Relaxed structures from a DFT study of a free-standing (100) film of 6 cation layers cut from monoclinic (P21/c) ZrO2; with 1 × (3 O replaced by 2 N) on each face per 28 Å² cell

They can include metastable forms, forms that only their symmetry keeps from distorting, and reference structures, such as a clean host or a free molecule. Many lattices were held, and may come from another functional. Learned potentials proposed many of the starting structures, and made any amorphous part.

A film (4 N, 18 O and 12 Zr atoms), relaxed in r2SCAN+rVV10:
34
Lattice="5.2336 0 0 0 5.2913 0 0 0 28.6" pbc="T T F"
O 1.327 1.627 6.98
Zr 2.399 0.523 8.294
Zr 0.25 2.748 8.284
O 3.95 4.26 8.849
N 3.951 1.62 8.915
O 1.282 4.317 9.268
N 1.357 1.672 9.616
Zr 5.02 0.327 10.36
Zr 2.877 3.004 10.368
O 3.388 4.834 11.348
O 4.409 2.153 11.413
O 1.796 2.956 12.147
O 0.797 0.268 12.161
Zr 0.233 2.109 13.172
Zr 2.396 4.756 13.172
O 3.885 0.756 14.038
O 3.978 3.405 14.023
O 1.368 0.879 14.562
O 1.276 3.522 14.577
Zr 2.857 2.17 15.428
Zr 5.02 4.817 15.427
O 4.456 1.366 16.439
O 3.457 3.97 16.453
O 0.845 4.773 17.185
O 1.863 2.092 17.25
Zr 0.232 1.306 18.24
Zr 2.374 3.919 18.231
N 3.894 5.251 18.984
O 3.969 2.605 19.332
N 1.299 0.011 19.685
O 1.301 2.663 19.75
Zr 2.851 1.106 20.306
Zr 5 4.173 20.315
O 3.924 0.003 21.62

A film (4 N, 18 O and 12 Zr atoms), relaxed in r2SCAN+rVV10:
34
Lattice="5.2336 0 0 0 5.2913 0 0 0 28.6" pbc="T T F"
O 1.321 1.624 7.016
Zr 2.393 0.52 8.329
Zr 0.244 2.745 8.32
O 3.943 4.257 8.884
N 3.945 1.616 8.951
O 1.275 4.314 9.304
N 1.351 1.668 9.651
Zr 5.013 0.324 10.396
Zr 2.87 3 10.404
O 4.403 2.151 11.448
O 3.382 4.83 11.385
O 0.791 0.266 12.199
O 1.79 2.951 12.181
Zr 0.224 2.103 13.208
Zr 2.389 4.752 13.209
O 3.874 0.757 14.068
O 3.969 3.398 14.067
O 1.358 0.875 14.607
O 1.267 3.514 14.606
Zr 2.848 2.169 15.454
Zr 5.02 4.81 15.476
O 4.432 1.358 16.475
O 3.423 3.985 16.483
O 0.804 4.73 17.225
O 1.835 2.112 17.298
Zr 0.231 1.339 18.265
Zr 2.414 3.893 18.278
O 3.912 5.265 18.978
N 4.005 2.622 19.332
N 1.336 0.024 19.646
O 1.358 2.678 19.926
Zr 2.869 1.183 20.325
Zr 5.055 4.129 20.33
O 3.957 0.008 21.584

A film (4 N, 18 O and 12 Zr atoms), relaxed in r2SCAN+rVV10:
34
Lattice="5.2336 0 0 0 5.2913 0 0 0 28.6" pbc="T T F"
O 1.287 4.215 7.003
Zr 2.318 0.083 8.314
Zr 0.244 3.053 8.305
O 3.913 1.529 8.804
O 3.882 4.181 8.945
N 1.335 1.618 9.248
N 1.23 4.252 9.628
Zr 5.014 0.354 10.369
Zr 2.761 2.879 10.369
O 4.479 2.202 11.325
O 3.374 4.832 11.349
O 0.773 0.275 12.164
O 1.851 2.864 12.178
Zr 2.399 4.76 13.139
Zr 0.204 2.112 13.165
O 3.868 0.77 14.01
O 3.962 3.414 14.008
O 1.251 3.527 14.549
O 1.35 0.885 14.553
Zr 2.83 2.181 15.408
Zr 5.006 4.826 15.407
O 4.438 1.382 16.413
O 3.43 3.987 16.429
O 1.848 2.102 17.234
O 0.818 4.78 17.168
Zr 0.21 1.323 18.217
Zr 2.357 3.936 18.21
N 3.875 5.269 18.961
O 3.95 2.624 19.308
N 1.281 0.03 19.661
O 1.282 2.681 19.731
Zr 2.832 1.126 20.283
Zr 4.984 4.193 20.293
O 3.906 0.023 21.597
